Relaxed surfaces of HfMo6S14Br6Cl6 (R-3m)

Miller indices refer to the conventional cell with roughly a = 12.4 Å, c = 19.1 Å. A slab's termination, or an adsorbate's site, needn't be the most stable one. Unless it was free, the lattice is the bulk crystal's, which may come from another functional.

A (11-20) slab (12 Br, 12 Cl, 2 Hf, 12 Mo and 28 S atoms), relaxed in r2SCAN+D4:
66
Lattice="9.5655 0 0 2.9686 14.2332 0 0 0 26.7876" pbc="T T F"
Br 5.121 3.224 7.071
Br 7.413 11.009 7.071
S 8.186 1.633 7.857
S 4.348 12.6 7.857
Cl 9.322 6.815 8.47
Cl 3.212 7.418 8.47
S 9.03 3.285 8.683
S 3.504 10.949 8.683
Mo 6.656 3.271 8.976
Mo 5.879 10.962 8.976
Hf 1.484 7.117 10.128
S 5.996 1.453 10.25
S 6.538 12.78 10.25
Mo 8.353 1.669 10.341
S 5.01 4.595 10.298
Cl 1.935 4.689 10.264
S 6.943 5.215 10.335
S 5.591 9.018 10.335
Cl 10.599 9.544 10.264
S 7.524 9.639 10.298
Mo 4.182 12.564 10.341
Br 1.38 0.974 10.386
Br 11.154 13.259 10.386
Mo 6.6 3.245 11.667
Mo 5.934 10.988 11.667
Cl 9.344 6.629 11.892
Cl 3.19 7.605 11.892
S 8.974 3.327 11.956
S 3.56 10.906 11.956
S 8.168 1.683 12.821
S 4.366 12.55 12.821
Br 4.567 2.214 13.036
Br 7.967 12.019 13.036
Br 6.483 4.903 13.752
Br 6.051 9.33 13.752
S 2.882 5.433 13.966
S 9.652 8.8 13.966
S 2.076 3.79 14.832
S 10.458 10.444 14.832
Cl 1.706 0.488 14.896
Cl 10.828 13.745 14.896
Mo 4.45 3.871 15.12
Mo 8.084 10.362 15.12
Mo 2.697 5.447 16.446
Br 9.67 6.142 16.402
Br 2.864 8.091 16.402
Mo 9.837 8.786 16.446
S 4.107 1.902 16.453
Cl 9.115 2.427 16.523
S 6.04 2.522 16.49
S 5.053 5.663 16.538
S 7.481 8.57 16.538
S 6.494 11.711 16.49
Cl 3.419 11.806 16.523
S 8.427 12.331 16.453
Hf 0 0 16.659
Mo 4.394 3.846 17.812
Mo 8.14 10.387 17.812
S 2.02 3.832 18.105
S 10.514 10.401 18.105
Cl 1.728 0.302 18.318
Cl 10.806 13.931 18.318
S 2.864 5.483 18.931
S 9.67 8.75 18.931
Br 5.929 3.893 19.717
Br 6.605 10.34 19.717

A (0001) slab (12 Br, 12 Cl, 2 Hf, 12 Mo and 28 S atoms), relaxed in r2SCAN+D4:
66
Lattice="12.434 0 0 -6.217 10.7681 0 0 0 25.5267" pbc="T T F"
S 0 1.84 7.553
S -4.623 9.848 7.553
S 4.623 9.848 7.553
Br 3.427 1.979 8.029
Br 9.007 1.979 8.029
Br 6.217 6.811 8.029
Cl -1.712 6.19 8.081
Cl 1.712 6.19 8.081
Cl 0 9.156 8.081
S 6.217 3.589 8.356
Mo 1.354 0.782 9.214
Mo 11.08 0.782 9.214
Mo 6.217 9.205 9.214
S 0 2.901 9.271
S -3.704 9.317 9.271
S 3.704 9.317 9.271
Hf 0 7.179 9.481
S 6.217 0.707 10.017
S 3.721 5.031 10.017
S 8.713 5.031 10.017
Mo 4.865 2.809 10.11
Mo 7.569 2.809 10.11
Mo 6.217 5.151 10.11
S 0 0 10.961
Cl 0 5.239 11.069
Cl -1.68 8.148 11.069
Cl 1.68 8.148 11.069
Br 2.779 1.604 11.295
Br 9.655 1.604 11.295
Br 6.217 7.56 11.295
S 6.217 1.729 11.765
S 4.606 4.52 11.765
S 7.828 4.52 11.765
S -1.611 6.249 13.762
S 1.611 6.249 13.762
S 0 9.039 13.762
Br 0 3.208 14.232
Br -3.438 9.164 14.232
Br 3.438 9.164 14.232
Cl 4.537 2.62 14.457
Cl 7.897 2.62 14.457
Cl 6.217 5.529 14.457
S 0 0 14.566
Mo 0 5.618 15.417
Mo -1.352 7.959 15.417
Mo 1.352 7.959 15.417
S -2.496 5.737 15.51
S 2.496 5.737 15.51
S 0 10.061 15.51
Hf 6.217 3.589 16.046
S 2.513 1.451 16.255
S 9.921 1.451 16.255
Mo 0 1.564 16.313
S 6.217 7.867 16.255
Mo -4.863 9.986 16.313
Mo 4.863 9.986 16.313
S 0 7.179 17.17
Cl 6.217 1.612 17.446
Cl 4.505 4.578 17.446
Cl 7.929 4.578 17.446
Br 0 3.957 17.497
Br -2.79 8.79 17.497
Br 2.79 8.79 17.497
S 1.594 0.92 17.973
S 10.84 0.92 17.973
S 6.217 8.928 17.973

A (11-26) slab (24 Br, 24 Cl, 4 Hf, 24 Mo and 56 S atoms), relaxed in r2SCAN+D4:
132
Lattice="15.6877 0 0 5.8326 19.1491 0 0 0 28.8958" pbc="T T F"
S 7.084 2.427 7.917
Cl 3.726 8.681 8.4
S 7.118 5.657 8.47
Br 14.647 13.461 8.702
Br 9.827 0.517 8.947
Cl 19.421 12.266 8.966
S 9.73 3.962 9.062
S 16.88 16.589 9.204
S 6.09 1.31 9.28
Mo 5.995 3.828 9.518
S 13.666 16.75 9.628
Cl 6.43 10.416 9.688
Br 3.593 3.754 9.926
Mo 8.228 2.374 10.037
S 6.037 6.279 10.067
Br 20.014 16.363 10.087
Hf 4.038 10.191 10.209
Br 9.702 7.206 10.295
Mo 15.459 15.119 10.297
Mo 8.18 5.038 10.529
S 7.362 14.761 10.476
Cl 13.452 1.848 10.748
S 17.5 13.751 10.744
Cl 17.349 10.146 10.807
Mo 15.601 17.772 10.812
S 10.185 3.591 11.003
S 7.304 17.863 11.172
Mo 17.696 16.158 11.38
S 6.845 3.439 11.625
Cl 13.769 5.126 11.645
Br 9.835 12.666 11.613
S 6.204 13.536 11.6
S 13.853 16.313 11.604
Cl 4.481 8.239 11.74
S 17.73 18.63 11.752
S 11.129 9.722 11.863
S 9.882 16.1 11.919
Br 8.355 0.595 11.977
Mo 6.087 16.006 12.064
S 7.831 9.64 12.211
Cl 16.317 2.871 12.317
S 16.409 14.374 12.345
Cl 4.325 11.501 12.407
Mo 8.256 14.52 12.676
S 6.125 18.44 12.705
Hf 13.947 3.035 12.808
Mo 9.712 8.111 12.816
Br 14.197 9.561 12.849
Br 8.161 5.944 13
S 16.571 17.518 12.988
Br 3.94 0.216 13.13
S 17.162 7.862 13.241
S 11.795 6.821 13.317
Br 19.462 15.672 13.322
Mo 8.223 17.17 13.267
Mo 9.711 10.732 13.442
Cl 11.511 3.005 13.482
Cl 13.448 14.144 13.909
S 10.156 15.683 13.879
Mo 11.855 9.212 14.041
S 17.126 10.98 14.004
Cl 14.019 0.926 14.191
S 8.049 9.17 14.169
S 6.841 15.548 14.235
Br 3.914 5.688 14.372
S 15.994 6.665 14.377
S 11.761 11.656 14.519
Br 8.154 12.633 14.523
S 5.227 2.773 14.661
S 4.018 9.151 14.727
Cl 13.736 17.395 14.705
S 10.629 7.341 14.892
Mo 15.9 9.109 14.854
S 1.912 2.638 15.016
Cl 14.307 4.177 14.987
Cl 16.244 15.316 15.414
Mo 2.356 7.589 15.454
Mo 3.844 1.151 15.629
Br 8.293 2.649 15.574
S 15.96 11.5 15.579
S 10.593 10.459 15.655
Br 8.128 18.105 15.766
S 11.184 0.803 15.908
Br 3.907 12.377 15.896
Br 13.559 8.76 16.047
Mo 18.044 10.21 16.08
Hf 13.808 15.286 16.088
Mo 3.811 3.801 16.219
S 11.775 19.03 16.191
Cl 7.742 6.82 16.489
S 11.346 3.947 16.55
Cl 11.439 15.45 16.579
S 4.236 8.681 16.685
Mo 5.981 2.315 16.832
Br 19.4 17.726 16.919
S 2.185 2.221 16.976
S 16.626 8.599 17.033
S 15.858 18.84 17.144
Cl 7.587 10.082 17.156
S 13.903 2.008 17.292
S 5.863 4.785 17.296
Br 2.232 5.655 17.283
Cl 13.987 13.195 17.251
S 5.223 14.882 17.271
Mo 10.059 2.163 17.516
S 4.763 0.458 17.724
S 17.571 14.73 17.892
Mo 12.154 0.549 18.084
Cl 10.406 8.175 18.089
Cl 14.303 16.473 18.148
S 10.255 4.57 18.152
S 4.705 3.56 18.42
Mo 19.575 13.283 18.367
Mo 12.296 3.202 18.598
Br 18.054 11.115 18.6
Hf 8.029 8.13 18.687
Br 7.741 1.958 18.809
S 6.03 12.042 18.829
Mo 19.527 15.947 18.858
Br 8.474 14.567 18.97
Cl 5.637 7.905 19.208
S 14.089 1.571 19.268
Mo 6.073 14.493 19.378
S 5.978 17.011 19.616
S 10.875 1.732 19.692
S 18.025 14.359 19.834
Cl 8.335 6.055 19.93
Br 17.928 17.804 19.949
Br 13.108 4.86 20.194
S 4.95 12.664 20.426
Cl 8.341 9.64 20.495
S 4.983 15.894 20.978

A (11-23) slab (18 Br, 18 Cl, 3 Hf, 18 Mo and 42 S atoms), relaxed in r2SCAN+D4:
99
Lattice="9.5655 0 0 -1.4843 19.9625 0 0 0 30.1326" pbc="T T F"
Br 8.129 2.448 8.035
S 3.603 9.11 8.151
Cl 5.567 15.647 8.537
S 1.755 9.287 8.953
S -0.018 5.501 9.173
S 5.849 11.222 9.183
Br 1.914 12.849 9.172
Mo 3.496 11.045 9.547
Br 3.53 5.941 9.622
Cl 8.217 17.911 9.592
S 2 3.013 9.721
Mo 9.279 3.165 10.064
S 5.945 8.276 10.301
S 5.176 12.676 10.443
Mo 3.568 8.493 10.479
Cl 4.873 18.418 10.492
Hf 6.472 16.553 10.552
Cl 8.096 14.703 10.655
S 9.417 0.798 10.864
Mo 1.527 4.924 11.04
S 8.711 5.286 11.01
Br 3.45 0.673 11.446
Mo 5.358 10.338 11.355
S 3.031 10.431 11.721
Mo 1.479 2.365 11.936
Br 7.946 10.585 11.919
Cl 4.798 15.124 11.863
Br 1.701 7.436 12.026
S 8.656 2.18 12.138
S 5.306 7.96 12.195
S 2.395 17.335 12.427
S 3.138 4.057 12.72
Cl 6.144 4.3 12.777
Cl 7.014 17.365 12.894
S 0.475 17.563 13.025
S 1.224 4.294 13.33
S 8.003 13.839 13.53
S 4.495 19.481 13.559
Br 5.247 11.282 13.815
Mo 2.113 19.295 13.768
Br 2.019 14.257 13.92
Cl 8.382 6.449 14.101
Br 1.573 1.009 14.218
S 0.597 11.401 14.163
Mo 7.836 11.524 14.435
S 4.488 16.482 14.746
Mo 2.114 16.785 14.745
S 5.216 0.942 14.782
Cl 4.933 6.884 14.91
Hf 6.597 5.074 15.066
Cl 8.261 3.264 15.223
S 7.978 9.206 15.35
Mo 0.031 13.325 15.387
S 7.222 13.629 15.387
Mo 3.873 18.587 15.698
Br 2.056 9.139 15.914
Cl 4.812 3.699 16.031
S 1.547 18.709 15.969
Br 0.125 15.853 16.212
Br 6.463 18.829 16.318
Mo 0.031 10.815 16.364
S 7.215 10.63 16.573
S 3.707 16.272 16.602
S 2.404 5.854 16.803
S 1.67 12.548 17.107
Cl 4.695 12.746 17.239
Cl 7.049 5.848 17.356
S 0.49 6.091 17.412
S -0.251 12.775 17.706
S 7.888 2.188 17.938
S 4.538 7.968 17.994
Br 1.927 2.712 18.107
Mo 2.15 7.783 18.197
Br 3.764 19.526 18.214
Cl 6.912 14.987 18.27
S -0.887 19.679 18.412
Br 0.178 9.475 18.686
Mo 6.351 19.773 18.778
S 4.483 4.862 19.123
Mo 2.101 5.224 19.093
S 3.777 9.351 19.269
Cl 3.614 15.408 19.478
Cl 6.837 11.692 19.641
Hf 5.238 13.557 19.581
Mo 0.061 1.656 19.653
S 6.534 17.435 19.689
S 7.249 1.872 19.832
Mo 3.915 6.983 20.069
S 1.628 7.135 20.411
Br 0.099 4.207 20.51
Cl 3.492 12.2 20.541
Mo -1.352 19.066 20.586
S 5.861 18.888 20.95
S 3.646 4.648 20.959
Br 0.23 17.262 20.961
S 1.873 0.861 21.179
Cl 6.142 14.463 21.595
S 0.025 1.038 21.981
Br 5.065 7.701 22.097

A (22-43) slab (24 Br, 24 Cl, 4 Hf, 24 Mo and 56 S atoms), relaxed in r2SCAN+D4 with the first 68 atoms held:
132
Lattice="14.5394 0 0 -5.3167 20.8697 0 0 0 29.8121" pbc="T T F"
Mo 10.611 3.509 12.132
Mo 0.565 10.45 12.101
Br 7.984 3.693 12.499
Mo -0.819 19.118 12.493
S -1.189 8.892 12.584
Cl 4.218 3.773 12.658
Br -2.221 14.635 12.789
S 5.716 17.758 12.801
Cl 1.131 1.982 12.85
Cl 10.045 8.962 12.897
S -2.729 17.825 12.934
S 1.154 17.856 12.996
S 10.597 1.214 13.118
S 12.365 2.192 13.093
Br 5.049 14.058 13.079
Mo -0.592 12.574 13.315
S 0.579 8.288 13.353
Hf 1.953 4.202 13.511
S 3.327 0.115 13.67
Mo -0.819 16.699 13.708
S 6.081 6.211 13.93
S 7.849 7.189 13.904
Br 8.08 15.215 13.944
S -2.565 11.417 14.027
S 1.318 11.448 14.088
Cl 3.084 20.311 14.125
Cl 2.775 6.422 14.172
S 7.413 11.515 14.221
Br 0.81 14.637 14.234
Cl -0.312 4.63 14.364
S -0.222 20.38 14.439
Br 10.462 4.71 14.524
Mo -0.592 10.155 14.529
Mo 7.835 4.894 14.89
Mo -1.976 18.823 14.922
Mo 6.451 13.562 15.283
Br -4.603 19.007 15.289
S 6.081 3.336 15.373
Cl 6.171 19.087 15.448
Br 5.049 9.079 15.579
S -1.553 12.202 15.591
Cl 3.084 17.295 15.64
Cl 2.775 3.406 15.687
S 4.541 12.269 15.724
S 8.424 12.3 15.785
Br 12.319 8.502 15.869
S -1.99 16.527 15.908
S -0.222 17.505 15.882
S 7.849 2.732 16.142
Mo 6.678 7.018 16.104
Hf 3.906 19.515 16.301
Mo 6.451 11.143 16.497
S 5.28 15.429 16.459
S 13.35 0.655 16.719
S 0.579 1.633 16.694
Br 0.81 9.659 16.733
S 4.705 5.861 16.817
S 8.588 5.892 16.878
Cl 10.354 14.755 16.915
Cl 10.045 0.865 16.962
S 0.143 5.959 17.011
Br 8.08 9.081 17.023
S 7.048 14.824 17.229
Cl 1.641 19.943 17.154
Mo 6.678 4.599 17.319
Br -2.124 20.023 17.313
Mo 5.294 13.267 17.711
Mo -4.752 20.207 17.68
Br 11.524 4.91 7.587
Br 9.963 15.298 8.261
S 6.273 17.355 8.326
S 8.052 18.309 8.435
S 12.697 1.736 8.646
Cl 8.74 11.04 8.629
Mo 7.9 15.961 9.378
Mo 11.812 3.81 9.744
S 6.105 14.45 9.792
Cl 11.536 9.429 9.908
Cl 8.458 7.719 9.953
Br 5.09 20.158 10.017
S 9.896 2.552 10.094
S 13.773 2.51 10.182
Br -1.299 20.122 10.31
S 7.844 13.774 10.608
Mo 6.749 18.116 10.561
Hf 9.236 9.884 10.66
Mo 11.777 1.379 10.929
S 10.604 5.674 10.887
Br 2.646 9.857 10.97
S -1.133 11.801 11.091
S 0.651 12.775 11.176
S 4.754 16.962 11.21
S 8.649 16.936 11.332
Cl 1.213 5.092 11.374
S 0.12 17.055 11.43
Cl 6.974 10.321 11.514
Br 8.099 20.176 11.526
Cl 10.013 12.116 11.638
S 12.374 5.078 11.681
Mo 6.695 15.683 11.763
Mo -0.836 8.034 18.049
S 8.024 18.638 18.131
Cl 10.386 11.601 18.174
Br 12.3 3.541 18.286
Cl -1.114 13.396 18.298
S 5.739 6.662 18.382
Cl 4.647 18.624 18.438
S 11.75 6.781 18.48
S 1.105 6.754 18.602
S 5.208 10.942 18.636
S 6.992 11.916 18.721
Br 3.213 13.86 18.842
Mo 13.938 1.468 18.883
S 9.794 18.043 18.926
S -1.985 9.943 19.204
Hf -3.377 13.833 19.152
Mo -0.89 5.6 19.251
Br 7.159 3.595 19.502
S 11.942 0.337 19.63
S 1.28 0.295 19.718
Br 0.769 3.558 19.795
Cl 8.862 14.287 19.904
Cl -2.599 15.998 19.859
S -0.245 9.267 20.02
Mo 8.586 19.907 20.068
Mo 12.498 7.756 20.434
S 13.018 1.111 21.166
Cl -2.881 12.677 21.183
S 12.346 5.408 21.377
S -0.414 6.361 21.486
Br 10.436 8.419 21.551
Br 8.875 18.807 22.225

A (12-32) slab (18 Br, 18 Cl, 3 Hf, 18 Mo and 42 S atoms), relaxed in r2SCAN+D4 with the first 59 atoms held:
99
Lattice="14.5394 0 0 1.953 15.5656 0 0 0 30.6944" pbc="T T F"
Cl 2.775 5.24 12.065
Mo 5.294 15.305 12.29
Br 8.08 11.063 12.363
S 7.849 4.659 12.634
Br 2.667 15.551 12.618
S 4.705 7.858 12.737
Cl 11.488 0.093 12.76
S 8.588 7.899 12.792
S 14.682 7.989 12.911
Cl 10.354 13.93 13.27
S 0.579 3.677 13.374
Hf 9.223 0.667 13.523
Mo 6.678 6.707 13.457
S 7.048 14.18 13.471
S 13.35 2.719 13.574
Mo 13.721 10.193 13.588
S 5.28 13.223 13.671
Cl 10.045 2.97 13.775
S 5.716 8.911 14.135
Cl 6.958 1.241 14.285
S 1.154 9.042 14.308
S 11.811 9 14.254
Br 3.192 1.348 14.428
S 12.55 12.241 14.411
Br 12.319 5.836 14.682
Mo 0.565 1.595 14.755
Cl 3.084 11.66 14.98
Br 5.049 5.32 15.071
Mo 13.721 8.031 15.216
S 14.318 11.784 15.276
S 13.35 0.15 15.509
Mo 13.947 3.902 15.569
Br 8.08 6.614 15.714
Cl 10.045 0.274 15.805
Mo 12.564 10.338 16.03
Br 0.81 6.097 16.103
Br 9.937 10.585 16.358
S 2.532 15.259 16.374
S 1.318 2.933 16.532
S 11.975 2.892 16.477
Cl 6.171 10.692 16.5
S 7.413 3.023 16.651
Cl 3.084 8.964 17.01
S 9.802 14.276 17.114
Mo 13.947 1.74 17.197
S 14.318 9.214 17.211
Mo 6.451 5.227 17.328
Hf 3.906 11.267 17.263
S 8.034 13.319 17.314
S 12.55 8.257 17.411
Cl 4.728 13.569 17.515
S 12.986 3.945 17.875
S 4.541 4.034 17.994
S 8.424 4.075 18.048
Cl 1.641 11.841 18.025
S 5.28 7.275 18.151
Br 12.415 11.948 18.168
Br 5.049 0.87 18.422
Mo 9.788 12.195 18.495
Br 4.257 0.334 7.569
Cl 1.125 6.431 7.601
Cl 4.148 5.362 9.065
S 7.326 12.93 9.153
Cl 1.191 3.449 9.503
S 7.902 8.703 9.704
Hf 1.801 5.803 9.758
S 6.123 7.716 9.788
Mo 6.469 15.177 9.873
Br 9.882 5.789 10.002
Cl 2.409 8.131 10.379
S 4.555 14.012 10.459
S 8.427 13.963 10.507
S 3.33 1.666 10.687
Cl 14.101 6.081 10.794
Mo 7.828 6.584 11.033
Br 5.023 10.81 10.97
Cl 8.493 1.171 11.277
Br 13.352 10.817 11.274
Mo 6.439 12.994 11.475
S 5.106 1.189 11.554
S 6.072 5.128 11.746
Mo 6.669 8.884 11.839
Mo 6.452 3.045 18.944
S 7.043 6.797 19.042
S 8.033 10.709 19.228
Mo 8.629 14.5 19.301
Br 14.458 1.158 19.536
Cl 4.675 10.757 19.547
Mo 5.284 5.349 19.746
Br 8.101 1.124 19.813
S 9.82 10.314 20.119
S 6.621 13.523 20.217
S 10.505 13.494 20.335
Br 3.229 6.174 20.778
Mo 8.58 12.33 20.902
S 6.959 4.197 20.999
S 5.191 3.219 21.101
S 7.694 14.548 21.608
Br 8.893 11.658 23.243

A (01-15) slab (18 Br, 18 Cl, 3 Hf, 18 Mo and 42 S atoms), relaxed in r2SCAN+D4 with the first 51 atoms held:
99
Lattice="12.434 0 0 6.217 19.0277 0 0 0 29.2134" pbc="T T F"
Br 6.217 14.277 11.718
S 6.217 0.319 12.049
Cl 10.747 13.756 12.049
Cl 14.121 13.756 12.049
Mo 6.217 16.936 12.045
S 8.711 17.081 12.085
S 16.157 17.081 12.085
S 4.608 4.49 12.428
S 7.826 4.49 12.428
S 12.434 9.455 12.923
Br 2.785 1.591 12.955
Br 9.649 1.591 12.955
S 6.217 11.352 13.097
Hf 12.434 15.172 13.138
S 6.217 18.992 13.179
Br 3.432 9.726 13.321
Br 9.002 9.726 13.321
S 6.217 1.862 13.353
S 10.825 6.827 13.849
S 14.043 6.827 13.849
S 12.434 10.998 14.228
S 8.711 13.264 14.191
S 16.157 13.264 14.191
Mo 6.217 13.408 14.232
Cl 10.747 16.589 14.228
Cl 14.121 16.589 14.228
Br 6.217 16.068 14.558
Cl 6.217 6.356 14.655
Mo 11.081 8.99 14.844
Mo 13.787 8.99 14.844
Mo 4.864 11.198 15.01
Mo 7.57 11.198 15.01
Cl 12.434 13.833 15.199
Br 12.434 4.12 15.296
Cl 4.53 3.599 15.626
Cl 7.904 3.599 15.626
Mo 12.434 6.78 15.622
S 6.217 9.19 15.626
S 2.494 6.924 15.663
S 9.94 6.924 15.663
S 4.608 13.361 16.005
S 7.826 13.361 16.005
Br 9.649 10.462 16.533
Br 15.219 10.462 16.533
S 12.434 18.326 16.501
S 12.434 1.196 16.675
Hf 6.217 5.016 16.716
S 12.434 8.836 16.757
S 6.217 10.734 16.931
Br 9.002 18.598 16.899
Br 15.866 18.598 16.899
Cl 12.434 7.623 7.765
Cl 1.643 4.605 8.586
Cl 10.791 4.605 8.586
Br 6.217 6.489 9.233
S 12.434 0.571 9.347
S 6.217 2.571 9.505
Hf 12.434 6.139 9.571
Br 3.419 0.867 9.746
Br 9.015 0.867 9.746
S 7.826 16.997 10.277
S 17.041 16.997 10.277
S 12.434 2.155 10.62
S 3.7 4.392 10.617
S 8.734 4.392 10.617
Mo 6.217 4.555 10.699
Cl 10.675 7.417 10.762
Cl 14.193 7.417 10.762
Cl 12.434 16.513 11.128
Mo 1.351 0.134 11.267
Mo 11.083 0.134 11.267
Mo 4.864 2.335 11.432
Mo 7.57 2.335 11.432
Cl 12.434 4.724 11.815
S 10.781 15.703 17.377
S 14.087 15.703 17.377
S 6.217 0.854 17.805
S 2.519 3.116 17.779
S 9.915 3.116 17.779
Mo 12.434 3.253 17.794
Cl 4.522 6.366 17.834
Cl 7.912 6.366 17.834
Br 12.434 5.882 18.142
Mo 11.082 17.867 18.405
Mo 13.786 17.867 18.405
Mo 1.36 1.038 18.567
Mo 11.074 1.038 18.567
Cl 6.217 3.589 18.76
Mo 12.434 15.638 19.108
S 6.217 18.021 19.117
S 9.951 15.808 19.233
S 14.916 15.808 19.233
S 1.594 3.193 19.577
S 10.84 3.193 19.577
Br 3.448 0.315 20.097
Br 8.986 0.315 20.097
S 12.434 17.612 20.329
S 12.434 0.496 20.466
Br 12.434 13.83 20.765

A (10-17) slab (24 Br, 24 Cl, 4 Hf, 24 Mo and 56 S atoms), relaxed in r2SCAN+D4 with the first 61 atoms held:
132
Lattice="12.434 0 0 -6.217 25.9087 0 0 0 28.5903" pbc="T T F"
Hf 0 20.094 11.818
Mo 6.217 18.019 11.881
S -3.723 17.921 11.994
S 3.723 17.921 11.994
Br -2.785 25.895 12.046
Br 2.785 25.895 12.046
S 0 12.813 12.302
Mo 4.864 15.747 12.453
Mo 7.57 15.747 12.453
S 6.217 25.889 12.528
Br 0 9.614 12.767
Cl 4.53 10.23 12.755
Cl 7.904 10.23 12.755
Cl 0 22.349 12.796
S 6.217 13.733 13.048
S 1.609 6.558 13.056
S 10.825 6.558 13.056
S 0 16.012 13.216
S -4.608 23.187 13.208
S 4.608 23.187 13.208
Cl 6.217 7.396 13.468
Cl -1.687 19.515 13.509
Cl 1.687 19.515 13.509
Br 6.217 20.131 13.497
S 0 3.856 13.736
Mo -1.353 13.998 13.811
Mo 1.353 13.998 13.811
S 6.217 16.932 13.962
Br 3.432 3.849 14.218
Br 9.002 3.849 14.218
S -2.494 11.823 14.27
S 2.494 11.823 14.27
Hf 6.217 9.651 14.446
Mo 0 11.725 14.383
Mo 0 7.577 14.509
S 2.494 7.479 14.622
S 9.94 7.479 14.622
Br -3.432 15.453 14.674
Br 3.432 15.453 14.674
S 6.217 2.37 14.929
Mo 1.353 5.304 15.08
Mo 11.081 5.304 15.08
S 0 15.446 15.156
Cl 6.217 11.906 15.423
Br 0 25.08 15.395
Cl -4.53 25.696 15.382
Cl 4.53 25.696 15.382
S 0 3.29 15.676
S -1.609 22.024 15.683
S 1.609 22.024 15.683
S 6.217 5.569 15.843
S -1.609 12.744 15.835
S 1.609 12.744 15.835
Cl 4.53 9.072 16.137
Cl 7.904 9.072 16.137
Br 0 9.689 16.124
Cl 6.217 22.862 16.095
Mo 4.864 3.555 16.439
Mo 7.57 3.555 16.439
S 0 19.322 16.363
S 0 6.489 16.59
S 4.608 1.513 7.762
S 7.825 1.513 7.762
Cl 1.816 5.086 7.877
Cl 10.618 5.086 7.877
Cl 0 2.195 8.209
S 0 24.741 8.493
Br -3.435 24.743 8.969
Br 3.435 24.743 8.969
Mo 6.217 2.537 9.182
S 3.685 2.446 9.313
S 8.749 2.446 9.313
Hf 0 4.44 9.267
Br 6.217 4.915 9.655
S 6.217 23.264 9.675
Mo 4.859 0.292 9.811
Mo 7.575 0.292 9.811
Br 6.217 20.043 10.15
Cl -1.695 20.622 10.168
Cl 1.695 20.622 10.168
Cl 0 6.624 10.391
S 4.606 17.001 10.434
S 7.828 17.001 10.434
S 0 24.181 10.429
S 0 0.557 10.586
Cl 0 17.8 10.919
Cl 1.667 3.647 11.053
Cl 10.767 3.647 11.053
S 6.217 14.304 11.111
Mo -4.866 24.449 11.186
Mo 4.866 24.449 11.186
S 6.217 1.559 11.277
Br -2.79 14.294 11.6
Br 2.79 14.294 11.6
S -3.72 22.262 11.643
S 3.72 22.262 11.643
Mo 6.217 22.178 11.755
Br -3.443 19.486 16.617
Br 3.443 19.486 16.617
S 3.706 1.37 16.918
S 8.728 1.37 16.918
Mo 6.217 1.284 17.008
S 6.217 18.015 17.091
Mo 0 23.052 17.131
Hf 6.217 25.168 17.126
S -2.5 22.953 17.245
S 2.5 22.953 17.245
Br 2.805 5.005 17.302
Br 9.629 5.005 17.302
Mo -1.353 20.787 17.689
Mo 1.353 20.787 17.689
S 6.217 4.996 17.782
Br 6.217 14.457 17.958
Cl 0 1.44 18.122
S 0 18.772 18.317
S 6.217 21.099 18.425
S 4.617 2.303 18.461
S 7.817 2.303 18.461
Mo 4.867 19.003 18.747
Mo 7.567 19.003 18.747
Br 0 25.144 18.747
S -3.717 16.781 18.828
S 3.717 16.781 18.828
Cl -4.526 24.465 18.766
Cl 4.526 24.465 18.766
Mo 6.217 16.67 18.962
S 0 21.957 19.221
Br -2.854 20.379 19.836
Br 2.854 20.379 19.836
S 6.217 20.242 20.279
S 4.582 17.418 20.544
S 7.852 17.418 20.544

A (10-14) slab (18 Br, 18 Cl, 3 Hf, 18 Mo and 42 S atoms), relaxed in r2SCAN+D4 with the first 58 atoms held:
99
Lattice="12.434 0 0 0 15.6877 0 0 0 30.6339" pbc="T T F"
Cl 4.53 13.763 11.839
Cl 7.904 13.763 11.839
S 6.217 4.885 11.907
Br 0 13.157 11.955
Mo 1.353 1.967 12.249
Mo 11.081 1.967 12.249
S 1.609 10.193 12.751
S 10.825 10.193 12.751
Br 3.432 3.546 12.856
Br 9.002 3.546 12.856
Cl 6.217 11.088 13.017
S 2.494 15.587 13.066
S 9.94 15.587 13.066
Mo 0 15.51 13.194
S 0 3.62 13.333
Hf 6.217 13.475 13.603
S 0 7.643 13.874
Mo 0 11.441 14.013
S 2.494 11.363 14.141
S 9.94 11.363 14.141
Cl 6.217 0.175 14.19
Br 3.432 7.717 14.35
Br 9.002 7.717 14.35
S 1.609 1.07 14.455
S 10.825 1.07 14.455
Mo 1.353 9.296 14.957
Mo 11.081 9.296 14.957
S 6.217 6.378 15.299
Br 0 13.793 15.252
Cl 4.53 13.188 15.367
Cl 7.904 13.188 15.367
S 6.217 9.685 15.665
S 0 7.41 15.881
Cl 1.687 3.908 16.179
Cl 10.747 3.908 16.179
S 0 10.717 16.247
Br 6.217 3.302 16.294
Mo 4.864 7.8 16.589
Mo 7.57 7.8 16.589
S 4.608 0.338 17.091
S 7.826 0.338 17.091
Br 2.785 9.378 17.196
Br 9.649 9.378 17.196
Cl 0 1.233 17.356
S 3.723 5.732 17.405
S 8.711 5.732 17.405
Mo 6.217 5.655 17.533
S 6.217 9.452 17.672
Hf 0 3.62 17.943
S 6.217 13.476 18.213
Mo 6.217 1.586 18.352
S 3.723 1.508 18.48
S 8.711 1.508 18.48
Cl 0 6.007 18.529
Br 2.785 13.55 18.689
Br 9.649 13.55 18.689
S 4.608 6.902 18.795
S 7.826 6.902 18.795
Cl 1.822 7.925 7.944
Cl 10.612 7.925 7.944
S 4.618 4.356 8.416
S 7.816 4.356 8.416
Cl 0 5.129 8.712
Hf 0 7.498 9.401
S 6.217 1.796 9.539
Mo 6.217 5.574 9.691
S 3.69 5.503 9.811
S 8.744 5.503 9.811
Br 6.217 7.993 9.915
Br 2.785 1.88 10.016
Br 9.649 1.88 10.016
Cl 0 9.84 10.168
Mo 4.859 3.442 10.621
Mo 7.575 3.442 10.621
S 0 0.546 10.961
S 0 3.854 11.32
Cl 1.665 7.018 11.306
Cl 10.769 7.018 11.306
S 6.217 1.54 11.537
Mo 4.864 15.139 19.296
Mo 7.57 15.139 19.296
S 0 12.21 19.497
Br 6.217 3.93 19.588
Cl 1.688 3.274 19.713
Cl 10.746 3.274 19.713
S 0 15.546 20.009
S 6.217 13.263 20.24
S 6.217 0.871 20.592
Mo 1.351 13.601 20.849
Mo 11.083 13.601 20.849
Br 0 8.977 21.404
S 2.497 11.474 21.498
S 9.937 11.474 21.498
Br 3.395 15.18 21.532
Br 9.039 15.18 21.532
Mo 0 11.405 21.661
S 0 15.195 22.01
S 1.636 12.53 22.994
S 10.798 12.53 22.994
